Relaxed crystal structures

Ti2CTe2 (P-3m1), relaxed in r2SCAN+rVV10:
{"group": "P-3m1", "cell": {"a": 3.31, "c": 9.966}, "sites": [["C", "1a", 0, 0, 0], ["Ti", "2d", "1/3", "2/3", 0.1098], ["Te", "2d", "2/3", "1/3", 0.3166]]}

Zr2CTe2 (R-3m), relaxed in r2SCAN+rVV10:
{"group": "R-3m", "cell": {"a": 3.531, "c": 30.645}, "sites": [["C", "3a", 0, 0, 0], ["Zr", "6c", 0, 0, 0.3739], ["Te", "6c", 0, 0, 0.2244]]}

Hf2GeTeSe (R3m), relaxed in r2SCAN+rVV10:
{"group": "R3m", "cell": {"a": 3.808, "c": 28.947}, "sites": [["Ge", "3a", 0, 0, 0], ["Hf", "3a", 0, 0, 0.3889], ["Hf", "3a", 0, 0, 0.6128], ["Te", "3a", 0, 0, 0.2163], ["Se", "3a", 0, 0, 0.7746]]}

Mg3ZnTe (R3m), relaxed in r2SCAN+rVV10:
{"group": "R3m", "cell": {"a": 4.558, "c": 19.364}, "sites": [["Te", "3a", 0, 0, 0], ["Mg", "3a", 0, 0, 0.4145], ["Mg", "3a", 0, 0, 0.5722], ["Mg", "3a", 0, 0, 0.1573], ["Zn", "3a", 0, 0, 0.8365]]}
